Relaxed structures from a DFT study of gaseous AsMe2(iPr); name: isopropyldimethylarsine

They can include metastable forms and fragments. An ion may have rearranged or come apart. Learned potentials proposed many of the starting structures.

The neutral form of AsMe2(iPr) (1 As, 5 C and 13 H atoms, singlet), relaxed in ωB97X-D3(BJ):
19
pbc="F F F"
As -0.594 -0.95 0.503
C 0.51 -0.691 2.1
H 0.745 0.373 2.253
H -0.038 -1.067 2.976
H 1.446 -1.261 2.013
C -2.006 0.307 1.013
H -1.591 1.301 1.242
H -2.744 0.4 0.203
H -2.523 -0.079 1.903
C -0.415 0.495 -1.978
C 0.402 0.243 -0.711
C 1.767 -0.366 -1.034
H 0.133 1.148 -2.678
H -0.628 -0.452 -2.503
H -1.379 0.98 -1.757
H 0.546 1.196 -0.173
H 1.653 -1.352 -1.516
H 2.334 0.279 -1.726
H 2.38 -0.504 -0.13

The cation of AsMe2(iPr) (1 As, 5 C and 13 H atoms, charge +1, doublet), relaxed in ωB97X-D3(BJ):
19
pbc="F F F"
As 0.516 -0.709 -0.709
C -0.469 -2.345 -0.584
H -1.343 -2.301 -1.247
H 0.18 -3.183 -0.874
H -0.792 -2.477 0.461
C 1.951 -0.722 0.555
H 1.517 -0.711 1.568
H 2.544 -1.637 0.419
H 2.587 0.161 0.412
C -1.415 0.696 0.792
C -0.617 0.855 -0.509
C 0.229 2.127 -0.562
H -0.758 0.677 1.676
H -2.048 -0.203 0.795
H -2.081 1.567 0.897
H -1.296 0.81 -1.376
H 0.93 2.182 0.285
H -0.434 3.003 -0.497
H 0.798 2.21 -1.5

The neutral form of AsMe(iPr) (1 As, 4 C and 10 H atoms, doublet), relaxed in ωB97X-D3(BJ):
15
pbc="F F F"
As -0.967 -1.149 -0.727
C 0.572 -1.419 -1.908
H 0.345 -2.214 -2.632
H 1.461 -1.708 -1.326
H 0.804 -0.499 -2.466
C 0.398 1.328 -0.013
C -0.081 0.01 0.602
C -1.035 0.246 1.775
H 1.131 1.167 -0.818
H 0.878 1.963 0.752
H -0.448 1.897 -0.435
H 0.797 -0.558 0.958
H -0.555 0.856 2.559
H -1.358 -0.702 2.234
H -1.941 0.782 1.444

The cation of AsMe(iPr) (1 As, 4 C and 10 H atoms, charge +1, singlet), relaxed in ωB97X-D3(BJ):
15
pbc="F F F"
As -0.876 0.081 -1.072
C 0.085 -1.344 -1.935
H -0.636 -2.183 -1.958
H 0.979 -1.666 -1.385
H 0.325 -1.078 -2.974
C 0.912 0.908 0.058
C -0.136 -0.027 0.695
C -0.957 0.568 1.828
H 1.898 0.446 -0.082
H 0.954 1.889 0.552
H 0.652 1.262 -1.026
H 0.29 -1.011 0.923
H -0.312 0.763 2.699
H -1.748 -0.127 2.143
H -1.43 1.518 1.534

The anion of AsMe(iPr) (1 As, 4 C and 10 H atoms, charge -1, singlet), relaxed in ωB97X-D3(BJ):
15
pbc="F F F"
As -1.016 -1.165 -0.744
C 0.595 -1.437 -1.9
H 0.344 -2.197 -2.66
H 1.457 -1.818 -1.322
H 0.916 -0.527 -2.437
C 0.383 1.346 0.002
C -0.092 0.016 0.589
C -1.031 0.261 1.771
H 1.068 1.189 -0.848
H 0.915 1.97 0.752
H -0.48 1.921 -0.379
H 0.794 -0.535 0.959
H -0.572 0.911 2.543
H -1.323 -0.69 2.246
H -1.958 0.755 1.427
